Relaxed structures from a DFT study of HBr adsorbed on amorphous SiO2 with 4.1 F per nm²

They can include metastable forms and reference structures, such as a clean host or a free molecule. Learned potentials proposed many of the starting structures, and made any amorphous part.

A slab (BrF6H7O54Si29), relaxed in r2SCAN+rVV10 with the first 34 atoms held:
97
Lattice="12.0481 0 0 -0.1842 12.0409 0 0 0 27" pbc="T T F"
H 6.495 8.504 5
H 1.397 2.37 5.221
H 5.891 4.253 5.189
H 11.44 11.547 5.236
O 0.269 11.591 5.618
O 0.771 2.226 5.933
O 8.161 3.645 6.092
H 10.633 4.226 6.212
Si 6.606 3.958 6.436
Si 6.571 8.685 6.449
Si 0.771 0.764 6.654
O 7.192 10.182 6.744
H 2.94 4.14 6.884
Si 9.444 3.98 7.027
O 5.941 2.668 7.147
O 7.549 7.546 7.092
O 5.076 8.57 7.086
O 2.237 0.405 7.21
O 6.488 5.182 7.481
O 9.145 0.083 7.704
O 11.695 0.874 7.784
O 9.067 5.368 7.81
O 3.884 10.753 7.875
O 9.703 2.679 7.951
Si 7.654 6.183 7.968
Si 7.948 10.878 8
Si 3.326 0.06 8.346
Si 10.2 1.178 8.301
Si 4.285 9.267 8.312
O 8.806 9.659 8.647
O 2.967 8.441 8.835
O 6.863 11.426 9.101
O 5.329 9.28 9.562
O 2.308 11.819 9.685
Si 3.015 4.298 8.329
O 3.013 5.893 8.463
O 4.47 1.164 8.659
Si 5.36 2.515 8.661
O 4.384 3.748 8.988
O 1.806 3.592 9.146
O 7.31 6.454 9.52
Si 2.848 7.023 9.574
O 6.539 2.618 9.78
O 10.35 1.099 9.902
Si 9.181 9.48 10.223
O 1.402 6.79 10.278
O 11.739 3.283 10.549
O 10.659 10.025 10.502
O 4.126 7.036 10.584
O 9.049 3.188 10.743
Si 1.308 3.314 10.665
O 9.006 7.964 10.738
Si 7.102 11.497 10.709
Si 10.46 2.372 10.908
Si 4.97 8.396 10.922
Si 7.618 2.445 10.972
Si 7.663 7.082 10.957
Si 2.001 0.29 11.134
O 7.963 0.87 11.055
O 8.142 10.347 11.099
O 1.964 1.923 11.211
O 0.313 11.822 11.347
O 6.406 7.95 11.522
O 1.712 4.579 11.631
Si 1.179 6.12 11.743
O 5.847 11.364 11.729
Si 11.407 10.618 11.804
O 4.001 9.262 11.878
O 7.99 5.927 12.033
O 0.226 9.367 12.347
O 2.739 11.611 12.256
O 10.715 1.843 12.401
O 11.712 6.099 12.351
O 7.119 2.815 12.47
O 1.92 7.197 12.72
O 10.356 11.268 12.873
Si 3.356 10.281 12.962
Si 1.133 8.486 13.361
Si 5.895 11.388 13.372
Si 10.267 0.722 13.462
Si 8.556 5.668 13.505
F 9.201 4.231 13.568
Br 4.25 4.51 13.564
Si 7.376 1.926 13.812
O 6.191 0.843 13.932
O 8.745 1.067 13.866
Si 11.308 6.489 13.893
O 9.71 6.708 13.936
O 2.271 9.499 13.884
F 7.118 10.523 13.851
O 4.541 10.752 13.94
H 5.372 4.712 14.414
O 0.065 7.81 14.389
F 7.386 5.744 14.544
F 11.153 0.868 14.749
F 11.693 5.293 14.836
F 7.282 2.892 15.042

A slab (BrF6H7O54Si29), relaxed in r2SCAN+rVV10 with the first 34 atoms held:
97
Lattice="12.0481 0 0 -0.1842 12.0409 0 0 0 27" pbc="T T F"
H 6.495 8.504 5
H 1.397 2.37 5.221
H 5.891 4.253 5.189
H 11.44 11.547 5.236
O 0.269 11.591 5.618
O 0.771 2.226 5.933
O 8.161 3.645 6.092
H 10.633 4.226 6.212
Si 6.606 3.958 6.436
Si 6.571 8.685 6.449
Si 0.771 0.764 6.654
O 7.192 10.182 6.744
H 2.94 4.14 6.884
Si 9.444 3.98 7.027
O 5.941 2.668 7.147
O 7.549 7.546 7.092
O 5.076 8.57 7.086
O 2.237 0.405 7.21
O 6.488 5.182 7.481
O 9.145 0.083 7.704
O 11.695 0.874 7.784
O 9.067 5.368 7.81
O 3.884 10.753 7.875
O 9.703 2.679 7.951
Si 7.654 6.183 7.968
Si 7.948 10.878 8
Si 3.326 0.06 8.346
Si 10.2 1.178 8.301
Si 4.285 9.267 8.312
O 8.806 9.659 8.647
O 2.967 8.441 8.835
O 6.863 11.426 9.101
O 5.329 9.28 9.562
O 2.308 11.819 9.685
Si 3.015 4.299 8.329
O 3.02 5.894 8.466
O 4.471 1.163 8.659
Si 5.359 2.514 8.66
O 4.382 3.746 8.988
O 1.802 3.597 9.145
O 7.309 6.455 9.52
Si 2.849 7.024 9.576
O 6.537 2.621 9.782
O 10.348 1.101 9.902
Si 9.181 9.479 10.223
O 1.402 6.788 10.276
O 11.736 3.288 10.549
O 10.66 10.02 10.498
O 4.124 7.04 10.592
Si 1.306 3.319 10.665
O 9.005 7.963 10.74
Si 7.101 11.496 10.71
O 9.047 3.186 10.752
Si 10.46 2.372 10.91
Si 4.967 8.402 10.926
Si 7.615 2.445 10.975
Si 7.66 7.084 10.958
Si 1.995 0.292 11.13
O 7.959 0.871 11.055
O 8.144 10.349 11.1
O 1.959 1.925 11.207
O 0.308 11.821 11.337
O 6.404 7.953 11.521
O 1.717 4.579 11.632
Si 1.181 6.117 11.742
O 5.849 11.364 11.733
Si 11.409 10.613 11.799
O 3.993 9.278 11.867
O 7.982 5.927 12.035
O 11.714 6.097 12.349
O 0.234 9.365 12.338
O 2.728 11.619 12.259
O 10.725 1.837 12.399
O 7.103 2.815 12.472
O 1.922 7.194 12.718
O 10.362 11.26 12.872
Si 3.35 10.289 12.958
Si 1.135 8.483 13.357
Si 5.893 11.387 13.377
Si 10.271 0.715 13.457
F 9.23 4.217 13.528
Si 8.569 5.647 13.495
O 8.746 1.059 13.848
Si 7.381 1.922 13.813
O 6.193 0.844 13.936
Si 11.312 6.486 13.891
O 9.712 6.694 13.934
O 2.268 9.503 13.883
F 7.11 10.517 13.858
O 4.529 10.769 13.939
O 0.063 7.812 14.384
F 7.411 5.683 14.549
F 11.15 0.863 14.749
F 11.704 5.293 14.834
F 7.31 2.881 15.047
Br 4.585 7.506 15.191
H 5.485 6.412 15.282

A slab (BrF6H7O54Si29), relaxed in r2SCAN+rVV10 with the first 34 atoms held:
97
Lattice="12.0481 0 0 -0.1842 12.0409 0 0 0 27" pbc="T T F"
H 6.495 8.504 5
H 1.397 2.37 5.221
H 5.891 4.253 5.189
H 11.44 11.547 5.236
O 0.269 11.591 5.618
O 0.771 2.226 5.933
O 8.161 3.645 6.092
H 10.633 4.226 6.212
Si 6.606 3.958 6.436
Si 6.571 8.685 6.449
Si 0.771 0.764 6.654
O 7.192 10.182 6.744
H 2.94 4.14 6.884
Si 9.444 3.98 7.027
O 5.941 2.668 7.147
O 7.549 7.546 7.092
O 5.076 8.57 7.086
O 2.237 0.405 7.21
O 6.488 5.182 7.481
O 9.145 0.083 7.704
O 11.695 0.874 7.784
O 9.067 5.368 7.81
O 3.884 10.753 7.875
O 9.703 2.679 7.951
Si 7.654 6.183 7.968
Si 7.948 10.878 8
Si 3.326 0.06 8.346
Si 10.2 1.178 8.301
Si 4.285 9.267 8.312
O 8.806 9.659 8.647
O 2.967 8.441 8.835
O 6.863 11.426 9.101
O 5.329 9.28 9.562
O 2.308 11.819 9.685
Si 3.011 4.299 8.328
O 3.013 5.894 8.463
O 4.472 1.163 8.658
Si 5.357 2.516 8.659
O 4.379 3.746 8.988
O 1.797 3.598 9.143
O 7.313 6.457 9.519
Si 2.851 7.023 9.575
O 6.539 2.625 9.776
O 10.348 1.102 9.903
Si 9.184 9.484 10.223
O 1.407 6.792 10.283
O 10.66 10.032 10.504
O 11.74 3.283 10.56
O 4.132 7.033 10.582
Si 1.312 3.315 10.666
O 9.011 7.968 10.738
Si 7.1 11.498 10.709
O 9.047 3.187 10.756
Si 10.46 2.373 10.912
Si 4.974 8.395 10.921
Si 7.611 2.449 10.973
Si 7.67 7.083 10.956
Si 2.005 0.288 11.136
O 7.955 0.874 11.055
O 8.146 10.353 11.1
O 1.97 1.92 11.192
O 0.318 11.82 11.361
O 6.411 7.95 11.52
O 1.723 4.577 11.629
Si 1.185 6.113 11.745
O 5.846 11.361 11.729
Si 11.411 10.614 11.81
O 4.006 9.251 11.884
O 7.997 5.925 12.027
O 2.752 11.599 12.243
O 11.716 6.093 12.348
O 10.715 1.838 12.405
O 0.221 9.356 12.351
O 7.088 2.822 12.464
O 1.926 7.186 12.727
O 10.359 11.263 12.883
Si 3.357 10.275 12.962
Si 1.133 8.475 13.363
Si 5.888 11.392 13.373
Si 10.242 0.716 13.452
Si 8.541 5.669 13.511
F 9.18 4.227 13.577
O 8.719 1.062 13.838
Si 7.355 1.933 13.807
O 6.165 0.854 13.923
Si 11.306 6.477 13.889
O 9.71 6.699 13.934
O 2.268 9.494 13.883
F 7.119 10.544 13.858
O 4.541 10.746 13.943
O 0.066 7.796 14.39
F 7.367 5.765 14.534
Br 2.272 2.168 14.747
F 11.099 0.879 14.766
F 11.692 5.275 14.827
F 7.283 2.883 15.046
H 0.905 2.03 15.114
